Relaxed structures: Cmcm NiB(010) on Pm-3m Ca3SnO(100)

10 cells of NiB(010) on 4 of Ca3SnO(100), with [10-3] along [001]; the film is strained by +4.6% and +2.8% in the plane and −2.3% along its normal. The learned potential PET-MAD placed the film on the substrate, for up to three pairs of terminations. DFT then relaxed up to 6 Å on each side of the interface, with the rest of the substrate held and the rest of the film rigid, and the same atoms of each slab alone.

The interface (60 B, 60 Ca, 60 Ni, 20 O and 20 Sn atoms), relaxed in r2SCAN+rVV10:
220
Lattice="0 9.6175 0 -9.6175 0 0 0 0 50.4" pbc="T T F"
O -2.347 2.407 7.526
Ca -2.869 4.805 7.54
O -2.347 7.216 7.526
Ca -2.869 9.614 7.54
Ca -0.239 2.405 7.576
Ca -0.239 7.213 7.576
Sn -0.009 0.001 9.654
Sn -0.009 4.81 9.654
Ca -6.953 2.404 9.758
Ca -2.686 2.403 9.812
Ca -6.953 7.213 9.758
Ca -2.686 7.212 9.812
Sn -4.825 0 9.989
Sn -4.825 4.809 9.989
Ca -0.005 2.406 12.091
Ca -0.005 7.215 12.091
Ca -7.229 0.001 12.178
Ca -2.39 0.001 12.217
O -7.233 2.403 12.166
O -2.388 2.403 12.243
Ca -7.229 4.81 12.178
Ca -2.39 4.809 12.217
O -7.233 7.212 12.166
O -2.388 7.212 12.243
Ca -4.811 2.406 12.306
Ca -4.811 7.214 12.306
Sn -4.809 0 14.603
Sn 0 0 14.603
Ca -7.213 2.404 14.603
Ca -2.404 2.404 14.603
Sn -4.809 4.809 14.603
Sn 0 4.809 14.603
Ca -7.213 7.213 14.603
Ca -2.404 7.213 14.603
Ca -7.213 0 17.007
Ca -2.404 0 17.007
O -7.213 2.404 17.007
Ca -4.809 2.404 17.007
O -2.404 2.404 17.007
Ca 0 2.404 17.007
Ca -7.213 4.809 17.007
Ca -2.404 4.809 17.007
O -7.213 7.213 17.007
Ca -4.809 7.213 17.007
O -2.404 7.213 17.007
Ca 0 7.213 17.007
Sn -4.809 0 19.412
Sn 0 0 19.412
Ca -7.213 2.404 19.412
Ca -2.404 2.404 19.412
Sn -4.809 4.809 19.412
Sn 0 4.809 19.412
Ca -7.213 7.213 19.412
Ca -2.404 7.213 19.412
Ca -7.213 0 21.816
Ca -2.404 0 21.816
O -7.213 2.404 21.816
Ca -4.809 2.404 21.816
O -2.404 2.404 21.816
Ca 0 2.404 21.816
Ca -7.213 4.809 21.816
Ca -2.404 4.809 21.816
O -7.213 7.213 21.816
Ca -4.809 7.213 21.816
O -2.404 7.213 21.816
Ca 0 7.213 21.816
Sn -4.809 0 24.221
Sn 0 0 24.221
Ca -7.213 2.404 24.221
Ca -2.404 2.404 24.221
Sn -4.809 4.809 24.221
Sn 0 4.809 24.221
Ca -7.213 7.213 24.221
Ca -2.404 7.213 24.221
O -7.211 2.413 26.539
Ca -0.012 7.211 26.542
Ca -2.44 0.018 26.606
Ca -7.177 0.053 26.642
Ca -9.602 2.425 26.587
O -2.423 2.412 26.627
Ca -7.191 4.768 26.645
Ca -2.446 4.794 26.63
O -7.205 7.211 26.558
O -2.421 7.206 26.61
Ca -4.807 7.206 26.663
Ca -4.84 2.404 26.777
Sn -0.046 0.023 28.706
Sn -0.064 4.827 28.797
Ca -7.33 7.244 28.954
Sn -4.733 9.563 29.03
Ca -2.253 2.397 29.124
Sn -4.797 4.77 29.094
Ca -2.287 7.242 29.067
Ca -7.534 2.462 29.537
O -7.364 7.353 31.121
Ca -5.231 7.159 31.507
O -7.204 1.763 31.638
Ca -5.072 1.883 31.636
Ca -8.214 9.394 31.564
Ca -8.719 5.742 31.669
Ni -7.501 1.761 33.705
Ni -3.422 9.454 33.938
Ni -0.502 0.838 33.987
Ni -1.441 3.708 33.96
Ni -5.266 5.603 34
Ni -2.407 6.57 33.957
Ni -9.182 7.558 34.013
Ni -6.216 8.54 34.016
Ni -4.268 2.767 34.089
Ni -8.168 4.631 34.078
B -9.184 2.746 34.345
B -0.473 5.627 34.344
B -4.33 7.534 34.328
B -5.239 0.812 34.386
B -2.415 1.782 34.351
B -6.226 3.715 34.403
B -3.358 4.66 34.377
B -7.216 6.579 34.403
B -1.45 8.511 34.363
B -8.21 9.47 34.357
B -5.873 2.214 35.182
B -1.956 0.328 35.299
B -8.67 1.3 35.339
B -3.833 6.113 35.34
B -0.991 7.061 35.34
B -7.699 8.041 35.316
B -2.827 3.24 35.375
B -0.031 4.178 35.351
B -6.705 5.147 35.355
B -4.784 8.985 35.362
Ni -6.754 0.394 35.903
Ni -7.681 3.141 35.92
Ni -5.762 7.077 35.947
Ni -2.894 8.028 35.936
Ni -3.796 1.262 35.963
Ni -0.969 2.276 35.956
Ni -4.785 4.227 35.975
Ni -1.91 5.151 35.952
Ni -8.669 6.116 35.957
Ni -0.005 8.995 35.954
Ni -1.913 0.323 37.396
Ni -8.656 1.296 37.397
Ni -5.766 2.26 37.375
Ni -2.878 3.224 37.405
Ni -9.609 4.181 37.399
Ni -6.733 5.142 37.399
Ni -3.835 6.123 37.404
Ni -0.967 7.073 37.397
Ni -7.684 8.037 37.391
Ni -4.816 8.998 37.4
B -6.733 0.344 37.96
B -3.848 1.301 37.976
B -0.963 2.258 37.978
B -7.69 3.217 37.964
B -4.811 4.181 37.98
B -1.923 5.147 37.979
B -8.656 6.108 37.977
B -5.771 7.071 37.977
B -2.884 8.034 37.973
B 0.001 8.993 37.976
B -0.479 0.819 38.928
B -7.211 1.781 38.928
B -4.326 2.743 38.928
B -1.44 3.704 38.928
B -8.173 4.666 38.928
B -5.287 5.628 38.928
B -2.402 6.59 38.928
B -9.134 7.551 38.928
B -6.249 8.513 38.928
B -3.364 9.475 38.928
Ni -5.292 0.818 39.486
Ni -2.407 1.78 39.486
Ni -9.139 2.742 39.486
Ni -6.254 3.703 39.486
Ni -3.368 4.665 39.486
Ni -0.483 5.627 39.486
Ni -7.215 6.589 39.486
Ni -4.33 7.55 39.486
Ni -1.445 8.512 39.486
Ni -8.177 9.474 39.486
Ni -0.483 0.819 40.942
Ni -7.216 1.78 40.942
Ni -4.33 2.742 40.942
Ni -1.445 3.704 40.942
Ni -8.177 4.666 40.942
Ni -5.292 5.628 40.942
Ni -2.407 6.589 40.942
Ni -9.139 7.551 40.942
Ni -6.254 8.513 40.942
Ni -3.369 9.475 40.942
B -5.285 0.821 41.553
B -2.4 1.783 41.553
B -9.132 2.745 41.553
B -6.247 3.706 41.553
B -3.361 4.668 41.553
B -0.476 5.63 41.553
B -7.208 6.592 41.553
B -4.323 7.553 41.553
B -1.438 8.515 41.553
B -8.17 9.477 41.553
B -1.923 0.339 42.516
B -8.655 1.301 42.516
B -5.77 2.263 42.516
B -2.884 3.224 42.516
B 0.001 4.186 42.516
B -6.731 5.148 42.516
B -3.846 6.11 42.516
B -0.961 7.072 42.516
B -7.693 8.033 42.516
B -4.808 8.995 42.516
Ni -6.726 0.342 42.903
Ni -3.841 1.303 42.903
Ni -0.955 2.265 42.903
Ni -7.688 3.227 42.903
Ni -4.802 4.189 42.903
Ni -1.917 5.15 42.903
Ni -8.649 6.112 42.903
Ni -5.764 7.074 42.903
Ni -2.879 8.036 42.903
Ni -9.611 8.997 42.903

The strained slab of Cmcm NiB(010) alone (60 B and 60 Ni atoms), relaxed in r2SCAN+rVV10:
120
Lattice="0 9.6175 0 -9.6175 0 0 0 0 22.4" pbc="T T F"
Ni -0.505 0.824 6.747
Ni -7.233 1.789 6.747
Ni -4.354 2.748 6.747
Ni -1.465 3.713 6.747
Ni -8.199 4.672 6.747
Ni -5.31 5.636 6.747
Ni -2.427 6.596 6.747
Ni -9.157 7.56 6.747
Ni -6.276 8.519 6.747
Ni -3.385 9.484 6.747
B -5.31 0.827 7.12
B -2.424 1.789 7.12
B -9.156 2.751 7.12
B -6.271 3.712 7.119
B -3.386 4.674 7.12
B -0.501 5.636 7.119
B -7.233 6.598 7.12
B -4.348 7.559 7.12
B -1.462 8.521 7.119
B -8.195 9.483 7.119
B -1.944 0.346 8.078
B -8.677 1.307 8.074
B -5.792 2.269 8.078
B -2.908 3.231 8.074
B -0.022 4.193 8.077
B -6.754 5.154 8.074
B -3.868 6.116 8.077
B -0.983 7.078 8.075
B -7.715 8.04 8.077
B -4.83 9.002 8.073
Ni -6.751 0.347 8.705
Ni -3.866 1.309 8.705
Ni -0.98 2.27 8.704
Ni -7.712 3.232 8.705
Ni -4.827 4.194 8.705
Ni -1.942 5.156 8.705
Ni -8.675 6.117 8.705
Ni -5.789 7.079 8.705
Ni -2.904 8.04 8.705
Ni -0.018 9.002 8.706
Ni -1.942 0.347 10.147
Ni -8.674 1.308 10.147
Ni -5.789 2.27 10.147
Ni -2.903 3.232 10.147
Ni -0.018 4.193 10.147
Ni -6.75 5.155 10.147
Ni -3.865 6.117 10.147
Ni -0.98 7.079 10.147
Ni -7.712 8.041 10.147
Ni -4.827 9.002 10.147
B -6.753 0.346 10.724
B -3.867 1.308 10.724
B -0.982 2.269 10.724
B -7.714 3.231 10.724
B -4.829 4.193 10.724
B -1.944 5.155 10.724
B -8.676 6.116 10.724
B -5.791 7.078 10.724
B -2.906 8.04 10.724
B -0.02 9.002 10.724
B -0.499 0.827 11.677
B -7.231 1.789 11.677
B -4.346 2.751 11.677
B -1.461 3.713 11.677
B -8.193 4.674 11.677
B -5.308 5.636 11.677
B -2.423 6.598 11.677
B -9.155 7.56 11.677
B -6.27 8.521 11.677
B -3.384 9.483 11.677
Ni -5.312 0.826 12.235
Ni -2.427 1.788 12.235
Ni -9.159 2.75 12.235
Ni -6.274 3.712 12.235
Ni -3.389 4.673 12.235
Ni -0.504 5.635 12.235
Ni -7.236 6.597 12.235
Ni -4.351 7.559 12.235
Ni -1.465 8.521 12.235
Ni -8.198 9.482 12.235
Ni -0.504 0.827 13.691
Ni -7.236 1.789 13.691
Ni -4.351 2.751 13.691
Ni -1.466 3.712 13.691
Ni -8.198 4.674 13.691
Ni -5.313 5.636 13.691
Ni -2.427 6.598 13.691
Ni -9.16 7.559 13.691
Ni -6.274 8.521 13.691
Ni -3.389 9.483 13.691
B -5.305 0.829 14.302
B -2.42 1.791 14.302
B -9.152 2.753 14.302
B -6.267 3.715 14.302
B -3.382 4.676 14.302
B -0.497 5.638 14.302
B -7.229 6.6 14.302
B -4.344 7.562 14.302
B -1.458 8.523 14.302
B -8.191 9.485 14.302
B -1.943 0.347 15.265
B -8.675 1.309 15.265
B -5.79 2.271 15.265
B -2.905 3.233 15.265
B -0.019 4.194 15.265
B -6.752 5.156 15.265
B -3.866 6.118 15.265
B -0.981 7.08 15.265
B -7.713 8.041 15.265
B -4.828 9.003 15.265
Ni -6.746 0.35 15.652
Ni -3.861 1.312 15.652
Ni -0.976 2.273 15.652
Ni -7.708 3.235 15.652
Ni -4.823 4.197 15.652
Ni -1.937 5.159 15.652
Ni -8.67 6.12 15.652
Ni -5.784 7.082 15.652
Ni -2.899 8.044 15.652
Ni -0.014 9.006 15.652
